Relaxed structures: F-43m YPtSb(110) on I-42d CuInSe2(110)

3 cells of YPtSb(110) on 2 of CuInSe2(110), with [1-1-2] along [1-10]; the film is strained by +2.1% and +1.8% in the plane and −1.5% along its normal. The learned potential PET-MAD placed the film on the substrate, for up to three pairs of terminations. DFT then relaxed up to 6 Å on each side of the interface, with the rest of the substrate held and the rest of the film rigid, and the same atoms of each slab alone.

The interface (22 Cu, 22 In, 30 Pt, 30 Sb, 44 Se and 30 Y atoms), relaxed in r2SCAN+rVV10:
178
Lattice="4.7131 6.689 0 -9.4933 6.689 0 0 0 57.6" pbc="T T F"
Se -6.941 7.616 6.985
Se 0.162 7.616 6.985
Se -2.388 4.078 7.152
Se -4.778 10.767 7.152
In -9.012 6.515 7.856
In -1.908 6.515 7.856
Cu -6.826 9.763 7.873
Cu 0.277 9.763 7.873
Cu -6.184 6.815 9.094
Cu 0.919 6.815 9.094
Se -5.91 4.343 9.197
Se 1.193 4.343 9.197
In -1.187 3.265 9.299
In -3.577 9.954 9.299
Se -3.761 7.378 9.429
Se 3.342 7.378 9.429
Se -7.209 7.451 11.198
Se -0.106 7.451 11.198
In -4.744 3.377 11.321
In 2.359 3.377 11.321
Cu -2.399 6.683 11.305
Cu 4.705 6.683 11.305
Se -2.302 4.273 11.455
Se -4.692 10.962 11.455
Se -1.115 0.937 13.246
Se -3.506 7.626 13.246
Cu -1.195 3.345 13.369
In -5.942 6.689 13.369
In 1.161 6.689 13.369
Cu -3.585 10.034 13.369
Se 1.099 4.08 13.493
Se -1.291 10.769 13.493
Se -2.453 4.08 15.291
Se -4.843 10.769 15.291
In 0 0 15.415
Cu -4.747 3.344 15.415
Cu 2.357 3.344 15.415
In -2.39 6.689 15.415
Se -7.057 7.626 15.539
Se 0.046 7.626 15.539
Se -5.862 4.282 17.337
Se 1.241 4.282 17.337
In -1.195 3.345 17.461
Cu -5.942 6.689 17.461
Cu 1.161 6.689 17.461
In -3.585 10.034 17.461
Se -3.648 7.424 17.584
Se 3.455 7.424 17.584
Se -7.199 7.424 19.383
Se -0.096 7.424 19.383
Cu 0 0 19.506
In -4.747 3.344 19.506
In 2.357 3.344 19.506
Cu -2.39 6.689 19.506
Se -2.31 4.282 19.63
Se -4.701 10.971 19.63
Se -1.115 0.937 21.428
Se -3.506 7.626 21.428
Cu -1.195 3.345 21.552
In -5.942 6.689 21.552
In 1.161 6.689 21.552
Cu -3.585 10.034 21.552
Se 1.099 4.08 21.676
Se -1.291 10.769 21.676
Cu -4.528 3.234 23.366
Se -4.898 10.81 23.416
Se -2.305 4.035 23.552
In -2.384 6.636 23.593
Se -7.161 7.728 23.605
Cu 2.294 3.455 23.683
In 4.615 6.726 23.677
Se 0.044 7.583 23.76
Se -5.71 4.241 25.238
Cu -5.957 6.655 25.37
In -3.409 10.032 25.388
Se 1.288 4.403 25.642
Se -3.684 7.438 25.725
In -1.087 3.297 25.799
Cu 0.906 6.796 25.919
Se 3.269 7.401 25.864
Se -7.448 7.525 27.154
In -5.691 5.237 27.668
Cu 4.578 6.54 27.744
In -6.765 10.068 27.666
Se -4.241 10.872 27.652
Se -2.289 4.503 27.842
Se -0.344 7.559 27.856
Cu -2.749 7.029 27.997
Y -0.125 5.165 29.652
Y -1.618 9.233 29.8
Sb 3.205 6.215 29.904
Sb -4.455 7.91 29.931
Y -7.607 7.19 29.95
Sb -3.241 3.636 30.228
Pt 2.134 3.606 30.185
Pt -5.419 5.267 30.217
Pt 0.929 7.752 30.22
Pt -1.45 4.354 32.184
Y -5.405 10.416 32.16
Pt -4.597 13.167 32.211
Sb 0.852 2.652 32.269
Sb -0.663 7.104 32.273
Pt -3.049 8.778 32.258
Sb -2.287 11.506 32.286
Y -2.134 1.51 32.363
Y -3.758 6.002 32.357
Sb -3.04 3.732 34.549
Y 0.143 4.854 34.55
Pt -5.412 5.404 34.55
Sb 3.267 5.962 34.549
Y -7.757 7.084 34.55
Pt 0.894 7.633 34.55
Sb -4.633 8.191 34.549
Y -1.451 9.313 34.55
Pt -7.006 9.863 34.55
Sb 0.91 2.617 36.837
Pt -1.462 4.289 36.837
Y -3.807 5.969 36.838
Sb -0.683 7.077 36.837
Y 2.499 8.198 36.838
Pt -3.056 8.748 36.837
Y -5.401 10.428 36.838
Sb -2.277 11.536 36.837
Pt -4.649 13.207 36.837
Sb -3.04 3.732 39.125
Y 0.143 4.854 39.125
Pt -5.412 5.404 39.125
Sb 3.267 5.962 39.125
Y -7.757 7.084 39.125
Pt 0.894 7.633 39.125
Sb -4.633 8.191 39.125
Y -1.451 9.313 39.125
Pt -7.006 9.863 39.125
Sb 0.91 2.617 41.412
Pt -1.462 4.289 41.413
Y -3.807 5.969 41.413
Sb -0.683 7.077 41.412
Y 2.499 8.198 41.413
Pt -3.056 8.748 41.413
Y -5.401 10.428 41.413
Sb -2.277 11.536 41.412
Pt -4.649 13.207 41.413
Sb -3.04 3.732 43.7
Y 0.143 4.854 43.701
Pt -5.412 5.404 43.7
Sb 3.267 5.962 43.7
Y -7.757 7.084 43.701
Pt 0.894 7.633 43.7
Sb -4.633 8.191 43.7
Y -1.451 9.313 43.701
Pt -7.006 9.863 43.7
Sb 0.91 2.617 45.988
Pt -1.462 4.289 45.988
Y -3.807 5.969 45.988
Sb -0.683 7.077 45.988
Y 2.499 8.198 45.988
Pt -3.056 8.748 45.988
Y -5.401 10.428 45.988
Sb -2.277 11.536 45.988
Pt -4.649 13.207 45.988
Sb -3.055 3.724 48.257
Y 0.173 4.867 48.269
Pt -5.373 5.421 48.291
Sb 3.252 5.954 48.257
Y -7.727 7.096 48.269
Pt 0.933 7.65 48.291
Sb -4.648 8.184 48.257
Y -1.42 9.326 48.269
Pt -6.967 9.88 48.291
Pt -1.434 4.299 50.344
Pt -3.027 8.759 50.344
Pt -4.62 13.218 50.344
Y -3.793 5.971 50.527
Y 2.513 8.2 50.527
Y -5.387 10.43 50.527
Sb 0.902 2.616 50.638
Sb -0.692 7.075 50.638
Sb -2.285 11.534 50.638

The strained slab of F-43m YPtSb(110) alone (30 Pt, 30 Sb and 30 Y atoms), relaxed in r2SCAN+rVV10:
90
Lattice="4.7131 6.689 0 -9.4933 6.689 0 0 0 34.56" pbc="T T F"
Sb -3.079 3.727 6.897
Sb 3.228 5.957 6.896
Sb -4.672 8.186 6.897
Y 0.1 4.849 7.027
Y -7.8 7.078 7.027
Y -1.494 9.308 7.027
Pt -5.482 5.392 7.224
Pt 0.825 7.622 7.224
Pt -7.075 9.852 7.224
Sb 0.835 2.596 9.281
Pt -1.441 4.299 9.288
Y -3.834 5.965 9.259
Sb -0.759 7.056 9.281
Y 2.473 8.194 9.259
Pt -3.035 8.758 9.288
Y -5.427 10.424 9.259
Sb -2.352 11.515 9.281
Pt -4.628 13.218 9.288
Sb -3.079 3.724 11.56
Y 0.104 4.846 11.561
Pt -5.451 5.395 11.561
Sb 3.228 5.954 11.56
Y -7.796 7.075 11.561
Pt 0.856 7.625 11.561
Sb -4.672 8.183 11.56
Y -1.489 9.305 11.561
Pt -7.044 9.855 11.561
Sb 0.871 2.609 13.848
Pt -1.501 4.281 13.848
Y -3.846 5.961 13.849
Sb -0.722 7.068 13.848
Y 2.46 8.19 13.849
Pt -3.094 8.74 13.848
Y -5.439 10.42 13.849
Sb -2.315 11.528 13.848
Pt -4.688 13.199 13.848
Sb -3.079 3.724 16.136
Y 0.104 4.846 16.137
Pt -5.451 5.395 16.136
Sb 3.228 5.954 16.136
Y -7.796 7.075 16.137
Pt 0.856 7.625 16.136
Sb -4.672 8.183 16.136
Y -1.489 9.305 16.137
Pt -7.044 9.855 16.136
Sb 0.871 2.609 18.423
Pt -1.501 4.281 18.424
Y -3.846 5.961 18.424
Sb -0.722 7.068 18.423
Y 2.46 8.19 18.424
Pt -3.094 8.74 18.424
Y -5.439 10.42 18.424
Sb -2.315 11.528 18.423
Pt -4.688 13.199 18.424
Sb -3.079 3.724 20.711
Y 0.104 4.846 20.712
Pt -5.451 5.395 20.712
Sb 3.228 5.954 20.711
Y -7.796 7.075 20.712
Pt 0.856 7.625 20.712
Sb -4.672 8.183 20.711
Y -1.489 9.305 20.712
Pt -7.044 9.855 20.712
Sb 0.871 2.609 22.999
Pt -1.501 4.281 22.999
Y -3.846 5.961 22.999
Sb -0.722 7.068 22.999
Y 2.46 8.19 22.999
Pt -3.094 8.74 22.999
Y -5.439 10.42 22.999
Sb -2.315 11.528 22.999
Pt -4.688 13.199 22.999
Sb -3.094 3.716 25.269
Y 0.134 4.859 25.28
Pt -5.412 5.412 25.302
Sb 3.213 5.946 25.269
Y -7.765 7.088 25.28
Pt 0.894 7.642 25.302
Sb -4.687 8.176 25.269
Y -1.459 9.318 25.28
Pt -7.005 9.872 25.302
Pt -1.472 4.291 27.355
Pt -3.066 8.75 27.355
Pt -4.659 13.21 27.355
Y -3.832 5.963 27.538
Y 2.474 8.192 27.538
Y -5.426 10.422 27.538
Sb 0.863 2.608 27.649
Sb -0.731 7.067 27.649
Sb -2.324 11.526 27.649
